Relaxed structures from a DFT study of the aqueous cleavage of the Ge-Te bond of GeH2(OH)-TeGeH3 (a cluster model of GeTe) by HF; 3 further explicit waters

They can include metastable forms and fragments. Learned potentials proposed many of the starting structures.

The reactants' complex (1 F, 2 Ge, 13 H, 4 O and 1 Te atoms, singlet), relaxed in B3LYP-D4 in a continuum of water:
21
pbc="F F F"
O 1.052 -1.72 0.346
Ge 0.58 -2.01 -1.412
Te -1.567 -0.734 -2.031
Ge -0.358 1.555 -2.32
F -0.448 -2.297 2.114
O -2.13 -0.172 1.565
O -0.371 1.912 1.869
O 1.842 0.777 0.769
H 1.374 -0.783 0.509
H 1.783 -1.52 -2.23
H 0.315 -3.518 -1.454
H 1.124 1.276 -2.617
H -0.515 2.386 -1.036
H -1.037 2.265 -3.503
H 0.209 -2.061 1.337
H -1.607 -0.95 1.855
H -2.158 -0.27 0.593
H -1.042 1.189 1.768
H -0.669 2.611 1.267
H 1.066 1.231 1.192
H 2.559 0.835 1.419

The products' complex (1 F, 2 Ge, 13 H, 4 O and 1 Te atoms, singlet), relaxed in B3LYP-D4 in a continuum of water:
21
pbc="F F F"
O 0.932 -0.03 1.625
Ge 2.518 -0.303 0.824
Te -1.263 -2.703 1.148
Ge -0.566 -2.265 -1.276
F 2.25 0.244 -0.878
O 0.346 2.131 -1.562
O -0.686 1.795 0.764
O -2.847 0.441 0.58
H -0.024 1.122 1.152
H 2.829 -1.789 0.711
H 3.502 0.711 1.39
H -0.749 -0.778 -1.656
H 0.921 -2.621 -1.519
H -1.403 -3.101 -2.276
H 1.1 1.514 -1.464
H 0.337 -0.829 1.569
H 0.744 3.006 -1.696
H -1.583 1.292 0.681
H -0.336 1.994 -0.18
H -2.54 -0.479 0.778
H -3.483 0.65 1.283

An intermediate (1 F, 2 Ge, 13 H, 4 O and 1 Te atoms, singlet), relaxed in B3LYP-D4 in a continuum of water:
21
pbc="F F F"
O 1.041 -0.584 1.317
Ge 1.858 -1.077 -0.274
Te 0.586 -3.603 -0.205
Ge -1.724 -2.612 -0.732
F 2.735 0.683 -0.195
O 1.43 2.922 0.072
O -0.344 1.546 1.281
O -2.396 1.233 -0.28
H 0.173 0.648 1.315
H 1.124 -0.641 -1.544
H 3.24 -1.728 -0.172
H -2.467 -2.173 0.549
H -1.544 -1.366 -1.634
H -2.6 -3.639 -1.48
H 2.02 2.131 -0.061
H 0.533 -1.341 1.655
H 1.925 3.527 0.646
H -1.143 1.425 0.662
H 0.311 2.198 0.823
H -2.504 1.985 -0.885
H -2.254 0.465 -0.859

An intermediate (1 F, 2 Ge, 13 H, 4 O and 1 Te atoms, singlet), relaxed in B3LYP-D4 in a continuum of water:
21
pbc="F F F"
O 1.995 -2.052 1.071
Ge 1.575 -0.26 -0.473
Te -0.492 -1.641 -1.186
Ge -1.422 0.115 -2.86
F 1.266 1.29 -1.497
O 0.312 -1.158 2.997
O -0.395 2.7 0.22
O -1.442 0.504 1.619
H 1.362 -1.85 1.811
H 1.567 0.464 0.872
H 2.911 -0.671 -1.097
H -2.68 -0.551 -3.446
H -0.398 0.395 -3.971
H -1.798 1.409 -2.121
H 1.759 -2.938 0.754
H -0.302 -0.528 2.545
H -0.266 -1.798 3.44
H 0.17 2.296 -0.472
H -1.128 3.105 -0.268
H -1.539 -0.128 0.881
H -1.054 1.299 1.182
